Relaxed structures: P63mc InN(0001)B on P63/mmc MoTe2(0001)

4 cells of InN(0001)B on 4 of MoTe2(0001), with [2-1-10] along [11-20]; the film is strained by +0.1% and +0.1% in the plane and −0.1% along its normal. The learned potential PET-MAD placed the film on the substrate, for up to three pairs of terminations. DFT then relaxed up to 6 Å on each side of the interface, with the rest of the substrate held and the rest of the film rigid, and the same atoms of each slab alone.

The interface (32 In, 16 Mo, 32 N and 32 Te atoms), relaxed in r2SCAN+rVV10:
112
Lattice="7.0916 0 0 -3.5458 6.1415 0 0 0 64" pbc="T T F"
Te 1.768 1.024 7.325
Te 5.314 1.024 7.325
Te -0.005 4.094 7.325
Te 3.541 4.094 7.325
Mo -0.007 2.048 9.115
Mo 3.539 2.048 9.115
Mo -1.78 5.119 9.115
Mo 1.766 5.119 9.115
Te 1.767 1.024 10.909
Te 5.313 1.024 10.909
Te -0.006 4.094 10.909
Te 3.54 4.094 10.909
Te 0 2.047 14.386
Te 3.546 2.047 14.386
Te -1.773 5.118 14.386
Te 1.773 5.118 14.386
Mo 1.773 1.024 16.182
Mo 5.319 1.024 16.182
Mo 0 4.094 16.182
Mo 3.546 4.094 16.182
Te 0 2.047 17.977
Te 3.546 2.047 17.977
Te -1.773 5.118 17.977
Te 1.773 5.118 17.977
Te 1.773 1.024 21.506
Te 5.319 1.024 21.506
Te 0 4.094 21.506
Te 3.546 4.094 21.506
Mo 0 2.047 23.301
Mo 3.546 2.047 23.301
Mo -1.773 5.118 23.301
Mo 1.773 5.118 23.301
Te 1.773 1.024 25.097
Te 5.319 1.024 25.097
Te 0 4.094 25.097
Te 3.546 4.094 25.097
Te 0.002 2.064 28.582
Te 3.548 2.053 28.561
Te -1.761 5.119 28.582
Te 1.766 5.119 28.582
Mo 1.78 1.032 30.364
Mo 5.317 1.032 30.364
Mo 0.002 4.101 30.407
Mo 3.548 4.096 30.364
Te 3.548 2.054 32.139
Te 0.003 2.031 32.154
Te -1.79 5.136 32.153
Te 1.795 5.135 32.153
N -1.752 3.106 34.765
N 1.744 3.106 34.766
N -0.004 6.134 34.765
In 1.902 1.121 35.417
In 5.182 1.121 35.417
In 3.542 3.962 35.416
In -0.004 4.115 35.403
N 1.76 1.04 37.582
N 5.323 1.04 37.583
N -0.004 4.116 37.607
N 3.542 4.126 37.582
In -0.004 0.022 38.272
In 3.542 0.005 38.262
In -1.763 3.101 38.262
In 1.755 3.101 38.262
N -0.004 0.022 40.43
N 3.542 0.022 40.43
N -1.777 3.092 40.43
N 1.769 3.092 40.43
In 1.769 1.045 41.12
In 5.315 1.045 41.12
In -0.004 4.116 41.12
In 3.542 4.116 41.12
N 1.769 1.045 43.288
N 5.315 1.045 43.288
N -0.004 4.116 43.288
N 3.542 4.116 43.288
In -0.003 0.022 43.978
In 3.542 0.022 43.978
In -1.776 3.092 43.978
In 1.769 3.092 43.978
N -0.004 0.022 46.146
N 3.542 0.022 46.146
N -1.777 3.092 46.146
N 1.769 3.092 46.146
In 1.769 1.045 46.836
In 5.315 1.045 46.836
In -0.004 4.116 46.836
In 3.542 4.116 46.836
N 1.769 1.045 49.004
N 5.315 1.045 49.004
N -0.004 4.116 49.004
N 3.542 4.116 49.004
In -0.003 0.022 49.694
In 3.542 0.022 49.694
In -1.776 3.092 49.694
In 1.769 3.092 49.694
N -0.003 0.024 51.847
N -1.733 3.118 51.871
N 1.727 3.118 51.871
N -0.004 6.114 51.871
In 1.792 1.06 52.459
In 5.292 1.059 52.456
In 3.543 4.091 52.458
In -0.003 4.117 52.751
N 1.754 1.037 54.609
N 5.33 1.037 54.606
N 3.543 4.137 54.609
In -0.005 0.024 54.925
N -0.003 4.117 55.074
In 3.543 0.204 55.55
In 5.162 3.003 55.548
In 1.928 3.003 55.55
N 3.546 2.069 56.691

The strained slab of P63mc InN(0001)B alone (32 In and 32 N atoms), relaxed in r2SCAN+rVV10:
64
Lattice="7.0916 0 0 -3.5458 6.1415 0 0 0 35.84" pbc="T T F"
N -1.75 3.114 7.009
N 1.737 3.113 7.012
N -0.006 6.133 7.011
In 1.932 1.144 7.582
In 5.146 1.146 7.582
In 3.54 3.928 7.581
In -0.006 4.12 7.551
N 1.75 1.041 9.754
N 5.331 1.041 9.754
N -0.006 4.121 9.786
N 3.54 4.141 9.753
In -0.006 0.027 10.439
In 3.54 0.007 10.415
In -1.762 3.108 10.415
In 1.75 3.108 10.415
N -0.005 0.028 12.594
N 3.54 0.028 12.594
N -1.778 3.098 12.594
N 1.768 3.098 12.594
In 1.767 1.051 13.284
In 5.313 1.051 13.284
In -0.006 4.122 13.284
In 3.54 4.122 13.284
N 1.767 1.051 15.452
N 5.313 1.051 15.452
N -0.005 4.122 15.452
N 3.54 4.122 15.452
In -0.005 0.028 16.142
In 3.541 0.028 16.142
In -1.778 3.099 16.142
In 1.768 3.099 16.142
N -0.005 0.028 18.31
N 3.54 0.028 18.31
N -1.778 3.098 18.31
N 1.768 3.098 18.31
In 1.767 1.051 19
In 5.313 1.051 19
In -0.006 4.122 19
In 3.54 4.122 19
N 1.767 1.051 21.168
N 5.313 1.051 21.168
N -0.005 4.122 21.168
N 3.54 4.122 21.168
In -0.005 0.028 21.858
In 3.541 0.028 21.858
In -1.778 3.099 21.858
In 1.768 3.099 21.858
N -0.005 0.03 24.011
N -1.735 3.124 24.035
N 1.725 3.124 24.035
N -0.006 6.12 24.034
In 1.791 1.065 24.622
In 5.29 1.065 24.62
In 3.541 4.098 24.622
In -0.005 4.123 24.915
N 1.752 1.043 26.773
N 5.328 1.043 26.77
N 3.542 4.143 26.773
In -0.006 0.03 27.089
N -0.005 4.123 27.238
In 3.542 0.21 27.713
In 1.927 3.009 27.714
In 5.16 3.009 27.711
N 3.544 2.075 28.855

The interface (32 In, 16 Mo, 32 N and 32 Te atoms), relaxed in r2SCAN+rVV10:
112
Lattice="7.0916 0 0 -3.5458 6.1415 0 0 0 64" pbc="T T F"
Te 1.768 1.024 7.634
Te 5.314 1.024 7.634
Te -0.005 4.094 7.634
Te 3.541 4.094 7.634
Mo -0.007 2.048 9.423
Mo 3.539 2.048 9.423
Mo -1.78 5.119 9.423
Mo 1.766 5.119 9.423
Te 1.767 1.024 11.217
Te 5.313 1.024 11.217
Te -0.006 4.094 11.217
Te 3.54 4.094 11.217
Te 0 2.047 14.695
Te 3.546 2.047 14.695
Te -1.773 5.118 14.695
Te 1.773 5.118 14.695
Mo 1.773 1.024 16.49
Mo 5.319 1.024 16.49
Mo 0 4.094 16.49
Mo 3.546 4.094 16.49
Te 0 2.047 18.286
Te 3.546 2.047 18.286
Te -1.773 5.118 18.286
Te 1.773 5.118 18.286
Te 1.773 1.024 21.815
Te 5.319 1.024 21.815
Te 0 4.094 21.815
Te 3.546 4.094 21.815
Mo 0 2.047 23.61
Mo 3.546 2.047 23.61
Mo -1.773 5.118 23.61
Mo 1.773 5.118 23.61
Te 1.773 1.024 25.405
Te 5.319 1.024 25.405
Te 0 4.094 25.405
Te 3.546 4.094 25.405
Te 0.006 2.044 28.897
Te 3.552 2.045 28.89
Te -1.768 5.116 28.894
Te 1.78 5.116 28.897
Mo 1.789 1.024 30.691
Mo 5.315 1.026 30.691
Mo 0.003 4.095 30.678
Mo 3.554 4.082 30.691
Te 0.007 2.046 32.473
Te 3.552 2.045 32.514
Te -1.767 5.116 32.48
Te 1.779 5.115 32.475
In -0.001 0.013 34.856
N 1.639 0.961 36.024
N 5.449 0.961 36.023
N 3.544 4.26 36.025
N -0.002 4.108 36.067
In 3.544 2.061 36.395
In -0.003 2.179 36.852
In -1.673 5.073 36.853
In 1.668 5.073 36.852
N 3.543 2.062 38.697
N -0.003 2.063 38.997
N -1.775 5.133 38.998
N 1.77 5.133 38.997
In 1.803 1.058 39.578
In 5.283 1.058 39.578
In -0.003 4.11 39.638
In 3.543 4.071 39.578
N 1.77 1.039 41.762
N 5.316 1.039 41.762
N -0.003 4.11 41.762
N 3.543 4.11 41.762
In -0.003 2.063 42.452
In 3.543 2.063 42.452
In -1.776 5.134 42.452
In 1.77 5.134 42.452
N -0.003 2.063 44.62
N 3.543 2.063 44.62
N -1.776 5.133 44.62
N 1.77 5.133 44.62
In 1.77 1.039 45.31
In 5.316 1.039 45.31
In -0.003 4.11 45.31
In 3.543 4.11 45.31
N 1.77 1.039 47.478
N 5.316 1.039 47.478
N -0.003 4.11 47.478
N 3.543 4.11 47.478
In -0.003 2.063 48.168
In 3.543 2.063 48.168
In -1.776 5.134 48.168
In 1.77 5.134 48.168
N -0.003 2.063 50.336
N 3.543 2.063 50.336
N -1.776 5.133 50.336
N 1.77 5.133 50.336
In 1.77 1.039 51.025
In 5.316 1.039 51.025
In -0.003 4.11 51.025
In 3.543 4.11 51.025
N 1.776 1.034 53.205
N 5.307 1.034 53.205
N -0.004 4.118 53.205
N 3.542 4.11 53.159
In -0.004 2.063 53.776
In 3.542 2.108 53.902
In -1.815 5.111 53.903
In 1.808 5.11 53.905
N -0.006 2.064 56.058
N 3.543 2.106 56.058
N -1.817 5.117 56.06
N 1.796 5.116 56.061
In 1.821 1.013 56.373
In 5.262 1.01 56.372
In -0.011 4.169 56.375

The strained slab of P63mc InN(0001)B alone (32 In and 32 N atoms), relaxed in r2SCAN+rVV10:
64
Lattice="7.0916 0 0 -3.5458 6.1415 0 0 0 34.56" pbc="T T F"
In -0.005 0.019 6.488
N 1.639 0.968 7.66
N 5.443 0.968 7.66
N 3.541 4.262 7.659
N -0.005 4.113 7.771
In 3.542 2.066 8.024
In -0.005 2.18 8.501
In -1.679 5.08 8.501
In 1.67 5.079 8.501
N 3.542 2.066 10.337
N -0.004 2.059 10.646
N -1.782 5.139 10.646
N 1.774 5.139 10.646
In 1.803 1.062 11.229
In 5.28 1.062 11.229
In 3.542 4.073 11.229
In -0.004 4.113 11.276
N 1.769 1.042 13.409
N 5.315 1.042 13.409
N -0.004 4.113 13.409
N 3.542 4.113 13.409
In -0.004 2.066 14.099
In 3.542 2.066 14.099
In -1.777 5.137 14.099
In 1.769 5.137 14.099
N -0.004 2.066 16.267
N 3.542 2.066 16.267
N -1.777 5.137 16.267
N 1.769 5.137 16.267
In 1.769 1.042 16.956
In 5.315 1.042 16.956
In -0.004 4.113 16.956
In 3.542 4.113 16.956
N 1.769 1.042 19.124
N 5.315 1.042 19.124
N -0.004 4.113 19.124
N 3.542 4.113 19.124
In -0.004 2.066 19.814
In 3.542 2.066 19.814
In -1.777 5.137 19.814
In 1.769 5.137 19.814
N -0.004 2.066 21.982
N 3.542 2.066 21.982
N -1.777 5.137 21.982
N 1.769 5.137 21.982
In 1.769 1.042 22.672
In 5.315 1.042 22.672
In -0.004 4.113 22.672
In 3.542 4.113 22.672
N 3.541 4.114 24.805
N 1.775 1.038 24.852
N 5.306 1.037 24.852
N -0.005 4.122 24.851
In -0.005 2.066 25.423
In 3.541 2.111 25.549
In -1.817 5.114 25.549
In 1.807 5.113 25.552
N -0.007 2.067 27.704
N 3.541 2.11 27.704
N -1.818 5.12 27.706
N 1.795 5.12 27.708
In 1.82 1.017 28.02
In 5.26 1.014 28.019
In -0.012 4.173 28.022
